Relaxed structures from a DFT study of tricarbonyl(2,3-dimethylbutadiene)ruthenium adsorbed on Si(100)-(2×1), with one OH and one H on each dimer, and every OH on the same side of the row

They can include metastable forms and reference structures, such as a clean host or a free molecule. Learned potentials proposed many of the starting structures, and made any amorphous part.

A slab (C9H34O7RuSi56), relaxed in r2SCAN+rVV10 with the first 32 atoms held:
107
Lattice="10.8715 0 0 0 10.8715 0 0 0 32" pbc="T T F"
H 0.806 0.806 5.006
H 6.239 0.804 5
H 1.912 1.912 5.006
H 7.35 1.914 5
H 3.524 3.524 5.006
H 8.957 3.522 5
H 4.63 4.63 5.006
H 10.068 4.632 5
H 0.804 6.239 5
H 6.242 6.242 5.006
H 7.348 7.348 5.006
H 1.914 7.35 5
H 3.522 8.957 5
H 8.959 8.959 5.006
H 4.632 10.068 5
H 10.066 10.066 5.006
Si 0 0 5.928
Si 5.436 0 5.928
Si 2.718 2.718 5.928
Si 8.154 2.718 5.928
Si 0 5.436 5.928
Si 5.436 5.436 5.928
Si 2.718 8.154 5.928
Si 8.154 8.154 5.928
Si 4.077 1.359 7.287
Si 9.513 1.359 7.287
Si 1.359 4.077 7.287
Si 6.795 4.077 7.287
Si 4.077 6.795 7.287
Si 9.513 6.795 7.287
Si 1.359 9.513 7.287
Si 6.795 9.513 7.287
Si 8.133 0.025 8.644
Si 5.465 2.703 8.643
Si 10.846 2.74 8.644
Si 8.168 5.409 8.644
Si 2.696 5.46 8.643
Si 0.028 8.14 8.643
Si 5.412 8.174 8.645
Si 2.733 10.843 8.643
Si 1.346 1.347 9.92
Si 4.089 4.09 9.919
Si 6.783 6.783 9.926
Si 9.524 9.527 9.923
Si 6.803 1.368 10.08
Si 9.503 4.071 10.081
Si 1.365 6.803 10.078
Si 4.07 9.506 10.08
Si 2.751 2.686 11.198
Si 8.186 8.124 11.206
Si 10.859 0.014 11.28
Si 5.42 5.447 11.28
Si 8.157 2.714 11.505
Si 0 5.436 11.453
Si 2.722 8.147 11.499
Si 5.441 10.868 11.453
Si 1.44 3.978 12.629
Si 6.884 9.421 12.64
Si 4.017 1.413 12.716
Si 6.72 4.146 12.743
Si 9.454 6.853 12.726
Si 1.289 9.582 12.736
Si 9.572 1.3 12.809
Si 4.131 6.731 12.804
Si 2.224 0.502 13.938
Si 4.921 3.21 13.939
Si 3.165 4.879 13.935
Si 7.645 5.951 13.934
Si 10.366 8.653 13.942
Si 0.548 2.248 13.951
Si 5.962 7.699 13.952
Si 8.616 10.326 13.951
H 2.604 0.146 15.339
H 5.262 2.828 15.344
H 8.019 5.579 15.332
H 10.734 8.287 15.344
O 2.487 5.1 15.448
O 0.254 2.822 15.485
O 5.613 8.272 15.473
O 8.013 10.564 15.488
H 0.867 3.533 15.72
H 6.145 9.039 15.721
H 8.146 0.564 15.879
H 3.102 5.395 16.13
O 8.147 2.504 16.362
H 10.073 6.012 16.473
H 8.578 7.54 16.682
O 5.009 5.557 16.886
C 7.903 3.31 17.145
H 0.052 4.711 17.316
C 10.469 5.693 17.436
C 5.941 5.2 17.458
H 0.392 6.395 17.713
C 8.285 7.787 17.702
H 7.259 8.155 17.687
H 8.926 8.608 18.038
Ru 7.459 4.629 18.449
C 9.439 5.649 18.522
C 8.413 6.631 18.647
H 10.09 3.749 19.287
C 9.411 4.573 19.474
C 6.577 3.506 19.722
C 7.471 6.433 19.715
H 6.608 7.089 19.721
O 6.075 2.857 20.52
H 9.245 4.78 20.524
H 7.821 6.156 20.702

A slab (C9H34O7RuSi56), relaxed in r2SCAN+rVV10 with the first 32 atoms held:
107
Lattice="10.8715 0 0 0 10.8715 0 0 0 32" pbc="T T F"
H 0.806 0.806 5.006
H 6.239 0.804 5
H 1.912 1.912 5.006
H 7.35 1.914 5
H 3.524 3.524 5.006
H 8.957 3.522 5
H 4.63 4.63 5.006
H 10.068 4.632 5
H 0.804 6.239 5
H 6.242 6.242 5.006
H 7.348 7.348 5.006
H 1.914 7.35 5
H 3.522 8.957 5
H 8.959 8.959 5.006
H 4.632 10.068 5
H 10.066 10.066 5.006
Si 0 0 5.928
Si 5.436 0 5.928
Si 2.718 2.718 5.928
Si 8.154 2.718 5.928
Si 0 5.436 5.928
Si 5.436 5.436 5.928
Si 2.718 8.154 5.928
Si 8.154 8.154 5.928
Si 4.077 1.359 7.287
Si 9.513 1.359 7.287
Si 1.359 4.077 7.287
Si 6.795 4.077 7.287
Si 4.077 6.795 7.287
Si 9.513 6.795 7.287
Si 1.359 9.513 7.287
Si 6.795 9.513 7.287
Si 8.131 0.021 8.643
Si 5.45 2.696 8.646
Si 10.85 2.743 8.642
Si 8.176 5.422 8.644
Si 2.694 5.458 8.645
Si 0.021 8.125 8.643
Si 5.414 8.177 8.644
Si 2.746 10.852 8.642
Si 1.37 1.368 9.915
Si 4.066 4.075 9.93
Si 6.796 6.803 9.927
Si 9.505 9.5 9.918
Si 6.786 1.353 10.075
Si 9.519 4.088 10.075
Si 1.36 6.792 10.085
Si 4.079 9.512 10.081
Si 5.447 5.424 11.233
Si 0.031 10.843 11.202
Si 2.708 2.722 11.267
Si 8.148 8.158 11.265
Si 8.157 2.718 11.445
Si 0.007 5.434 11.495
Si 2.727 8.146 11.477
Si 5.438 10.862 11.489
Si 9.601 1.274 12.633
Si 4.005 1.422 12.73
Si 6.737 4.132 12.714
Si 4.159 6.714 12.715
Si 9.448 6.866 12.736
Si 1.299 9.575 12.724
Si 1.417 4.006 12.782
Si 6.855 9.442 12.773
Si 2.206 0.505 13.94
Si 0.461 2.175 13.943
Si 4.951 3.208 13.931
Si 7.664 5.916 13.937
Si 10.36 8.678 13.928
Si 8.666 10.42 13.924
Si 3.247 4.924 13.957
Si 5.952 7.605 13.974
H 2.564 0.159 15.347
H 5.321 2.85 15.335
H 8.004 5.534 15.34
H 10.735 8.316 15.328
O 8.272 0.102 15.443
O 10.751 2.414 15.486
O 2.828 5.334 15.518
O 5.591 7.841 15.579
H 8.8 0.858 15.729
H 10.805 3.312 15.833
H 4.82 8.383 15.78
H 3.535 5.748 16.025
O 10.686 5.247 16.2
O 2.843 8.485 16.379
H 8.724 8.775 16.786
H 10.254 10.192 16.863
C 0.209 6.005 16.97
C 2.075 8.007 17.093
H 8.177 7.212 17.42
C 8.508 8.214 17.693
H 0.763 10.824 17.773
C 10.635 10.398 17.861
H 7.661 8.71 18.178
H 9.992 0.291 18.308
Ru 0.789 7.26 18.274
C 9.66 8.156 18.649
C 10.649 9.182 18.738
C 1.917 6.116 19.32
H 9.192 6.176 19.341
C 9.851 7.02 19.51
H 1.669 9.664 19.638
C 0.843 8.963 19.677
O 2.575 5.45 19.977
H 10.126 7.164 20.548
H 0.626 8.59 20.67

A slab (C9H34O7RuSi56), relaxed in r2SCAN+rVV10 with the first 32 atoms held:
107
Lattice="10.8715 0 0 0 10.8715 0 0 0 32" pbc="T T F"
H 0.806 0.806 5.006
H 6.239 0.804 5
H 1.912 1.912 5.006
H 7.35 1.914 5
H 3.524 3.524 5.006
H 8.957 3.522 5
H 4.63 4.63 5.006
H 10.068 4.632 5
H 0.804 6.239 5
H 6.242 6.242 5.006
H 7.348 7.348 5.006
H 1.914 7.35 5
H 3.522 8.957 5
H 8.959 8.959 5.006
H 4.632 10.068 5
H 10.066 10.066 5.006
Si 0 0 5.928
Si 5.436 0 5.928
Si 2.718 2.718 5.928
Si 8.154 2.718 5.928
Si 0 5.436 5.928
Si 5.436 5.436 5.928
Si 2.718 8.154 5.928
Si 8.154 8.154 5.928
Si 4.077 1.359 7.287
Si 9.513 1.359 7.287
Si 1.359 4.077 7.287
Si 6.795 4.077 7.287
Si 4.077 6.795 7.287
Si 9.513 6.795 7.287
Si 1.359 9.513 7.287
Si 6.795 9.513 7.287
Si 8.134 0.024 8.644
Si 5.463 2.702 8.644
Si 10.847 2.739 8.643
Si 8.171 5.406 8.643
Si 2.695 5.461 8.643
Si 0.027 8.14 8.645
Si 5.412 8.175 8.642
Si 2.731 10.847 8.645
Si 1.341 1.35 9.927
Si 4.083 4.087 9.92
Si 6.785 6.783 9.917
Si 9.523 9.527 9.926
Si 6.804 1.366 10.079
Si 9.508 4.069 10.081
Si 1.364 6.802 10.08
Si 4.07 9.506 10.076
Si 2.739 2.693 11.209
Si 8.184 8.12 11.203
Si 10.858 0.012 11.289
Si 5.424 5.446 11.267
Si 5.442 10.866 11.45
Si 8.165 2.708 11.502
Si 0.002 5.433 11.457
Si 2.722 8.152 11.495
Si 6.88 9.415 12.638
Si 4.014 1.408 12.708
Si 1.44 3.99 12.659
Si 6.73 4.149 12.726
Si 9.454 6.851 12.721
Si 1.29 9.58 12.744
Si 9.572 1.296 12.822
Si 4.138 6.734 12.786
Si 2.228 0.502 13.946
Si 4.923 3.216 13.901
Si 3.19 4.893 13.938
Si 7.647 5.949 13.928
Si 5.963 7.686 13.946
Si 10.371 8.64 13.946
Si 8.615 10.304 13.946
Si 0.549 2.249 13.967
H 2.615 0.149 15.346
H 5.247 2.852 15.311
H 8.01 5.578 15.324
H 10.722 8.269 15.348
O 0.226 2.788 15.512
O 2.593 5.121 15.48
O 5.595 8.217 15.476
O 7.964 10.497 15.471
H 7.432 2.533 15.846
H 0.768 3.542 15.782
H 6.181 8.918 15.787
H 8.245 0.391 15.989
H 3.227 5.419 16.142
H 9.116 2.284 16.506
C 8.061 2.413 16.723
H 5.541 1.54 16.929
O 5.406 5.151 17.143
O 10.157 5.723 17.199
C 6.359 4.707 17.605
C 9.289 5.101 17.609
H 6.177 0.106 17.721
C 6.078 1.192 17.81
C 7.442 1.813 17.88
H 10.143 2.29 18.181
Ru 7.949 3.926 18.318
H 5.473 1.399 18.692
C 9.481 2.495 19.014
C 8.195 1.863 19.09
H 9.988 2.671 19.956
C 7.702 4.742 20.027
C 7.668 1.332 20.389
H 7.888 0.262 20.46
H 6.592 1.457 20.494
O 7.565 5.205 21.066
H 8.159 1.822 21.229

A slab (C9H34O7RuSi56), relaxed in r2SCAN+rVV10 with the first 32 atoms held:
107
Lattice="10.8715 0 0 0 10.8715 0 0 0 32" pbc="T T F"
H 0.806 0.806 5.006
H 6.239 0.804 5
H 1.912 1.912 5.006
H 7.35 1.914 5
H 3.524 3.524 5.006
H 8.957 3.522 5
H 4.63 4.63 5.006
H 10.068 4.632 5
H 0.804 6.239 5
H 6.242 6.242 5.006
H 7.348 7.348 5.006
H 1.914 7.35 5
H 3.522 8.957 5
H 8.959 8.959 5.006
H 4.632 10.068 5
H 10.066 10.066 5.006
Si 0 0 5.928
Si 5.436 0 5.928
Si 2.718 2.718 5.928
Si 8.154 2.718 5.928
Si 0 5.436 5.928
Si 5.436 5.436 5.928
Si 2.718 8.154 5.928
Si 8.154 8.154 5.928
Si 4.077 1.359 7.287
Si 9.513 1.359 7.287
Si 1.359 4.077 7.287
Si 6.795 4.077 7.287
Si 4.077 6.795 7.287
Si 9.513 6.795 7.287
Si 1.359 9.513 7.287
Si 6.795 9.513 7.287
Si 8.129 0.023 8.643
Si 5.45 2.695 8.646
Si 10.85 2.742 8.643
Si 8.177 5.421 8.644
Si 2.695 5.456 8.645
Si 0.02 8.124 8.642
Si 5.415 8.178 8.644
Si 2.747 10.854 8.642
Si 1.373 1.37 9.917
Si 4.067 4.071 9.932
Si 6.8 6.806 9.926
Si 9.504 9.501 9.914
Si 6.786 1.356 10.079
Si 9.516 4.084 10.076
Si 1.355 6.787 10.081
Si 4.085 9.52 10.081
Si 5.455 5.42 11.227
Si 0.03 10.843 11.196
Si 2.709 2.722 11.276
Si 8.149 8.164 11.267
Si 8.152 2.72 11.455
Si 0.004 5.426 11.494
Si 2.727 8.148 11.458
Si 5.441 10.87 11.499
Si 9.594 1.263 12.633
Si 4.007 1.427 12.748
Si 6.732 4.139 12.729
Si 4.162 6.719 12.685
Si 9.445 6.862 12.732
Si 1.301 9.569 12.707
Si 1.412 4.003 12.788
Si 6.866 9.453 12.783
Si 2.207 0.486 13.938
Si 0.454 2.157 13.936
Si 4.926 3.238 13.94
Si 7.652 5.934 13.944
Si 10.384 8.653 13.929
Si 8.704 10.392 13.937
Si 3.228 4.966 13.954
Si 5.926 7.634 13.962
H 2.55 0.091 15.338
H 8.016 5.564 15.348
H 10.762 8.301 15.332
H 5.294 2.905 15.35
O 8.387 0.067 15.474
O 10.659 2.388 15.451
O 2.831 5.45 15.498
O 5.422 8.038 15.496
H 8.99 0.772 15.747
H 3.241 6.276 15.775
H 0.417 2.654 16.131
H 5.701 7.446 16.201
H 5.909 0.863 16.264
H 7.378 2.349 16.492
O 2.344 2.657 16.872
H 4.559 0.02 17.046
C 5.583 0.371 17.178
O 5.554 5.775 17.344
H 6.218 10.361 17.3
C 7.723 2.548 17.506
C 3.233 2.888 17.565
H 8.043 3.588 17.569
H 8.608 1.928 17.687
C 5.198 4.808 17.859
C 5.694 1.237 18.395
C 6.694 2.245 18.551
Ru 4.699 3.201 18.734
H 3.899 0.468 19.29
C 4.745 1.122 19.469
C 6.638 3.013 19.765
H 7.299 3.871 19.82
C 3.753 3.916 20.24
H 5.082 1.134 20.498
H 6.476 2.52 20.715
O 3.216 4.318 21.167
